Relaxed structures: P-3m1 Ag2F(10-10) on R-3m CuGaO2(01-12)

1 cell of Ag2F(10-10) on 1 of CuGaO2(01-12), with [1-210] along [2-1-10]; the film is strained by +4.6% and −0.3% in the plane and −2.4% along its normal. The learned potential PET-MAD placed the film on the substrate, for up to three pairs of terminations. DFT then relaxed up to 6 Å on each side of the interface, with the rest of the substrate held and the rest of the film rigid, and the same atoms of each slab alone.

The interface (10 Ag, 9 Cu, 5 F, 9 Ga and 18 O atoms), relaxed in r2SCAN+rVV10:
51
Lattice="2.96 0 0 0 5.9763 0 0 0 48" pbc="T T F"
O 2.959 1.851 7.22
Cu 0.001 0.082 7.789
Ga 1.479 2.864 7.807
O 0.001 4.229 8.174
O 1.481 2.615 9.724
Cu 1.483 0.838 10.225
Ga 0 3.848 10.158
O 1.481 5.037 10.698
O 0 3.352 12.097
Cu 0 1.578 12.626
Ga 1.48 4.566 12.626
O 0 5.78 13.155
O 1.48 4.085 14.553
Cu 1.48 2.311 15.082
Ga 0 5.299 15.082
O 1.48 0.537 15.612
O 0 4.818 17.009
Ga 1.48 0.056 17.539
Cu 0 3.044 17.539
O 0 1.27 18.068
O 1.48 5.551 19.466
Ga 0 0.789 19.995
Cu 1.48 3.777 19.995
O 1.48 2.003 20.524
O 0 0.308 21.922
Ga 1.48 1.522 22.451
Cu 0 4.51 22.451
O 0 2.735 22.959
O 1.48 1.049 24.372
Ga 0 2.281 24.901
Cu 1.48 5.245 24.863
O 1.481 3.472 25.376
O 0.001 1.824 26.841
Cu 0 0.028 27.187
Ga 1.481 3.059 27.372
O 0.001 4.254 27.683
F 1.482 2.586 29.252
Ag 0.012 4.997 29.763
Ag 0.007 1.505 30.849
Ag 1.49 5.413 32.074
F 0.011 3.453 32.326
Ag 1.491 1.911 33.472
Ag 0.011 5.725 34.472
F 1.491 3.941 35.157
Ag 0.009 2.138 35.997
Ag 1.493 5.887 36.916
F 0.018 4.341 37.937
Ag 1.486 2.407 38.355
Ag 0.004 0.475 39.717
Ag 0.005 3.162 40.569
F 1.489 4.959 40.776

The strained slab of P-3m1 Ag2F(10-10) alone (10 Ag and 5 F atoms), relaxed in r2SCAN+rVV10:
15
Lattice="2.96 0 0 0 5.9763 0 0 0 25.6" pbc="T T F"
F 1.491 2.736 7.239
Ag 0.012 4.534 7.472
Ag 0.011 1.228 8.284
Ag 1.493 5.303 9.693
F 0.015 3.379 10.034
Ag 1.497 1.833 11.023
Ag 0.015 5.681 12.071
F 1.495 3.915 12.751
Ag 0.014 2.112 13.591
Ag 1.497 5.861 14.51
F 0.023 4.315 15.531
Ag 1.49 2.381 15.949
Ag 0.008 0.45 17.311
Ag 0.01 3.136 18.163
F 1.494 4.933 18.369
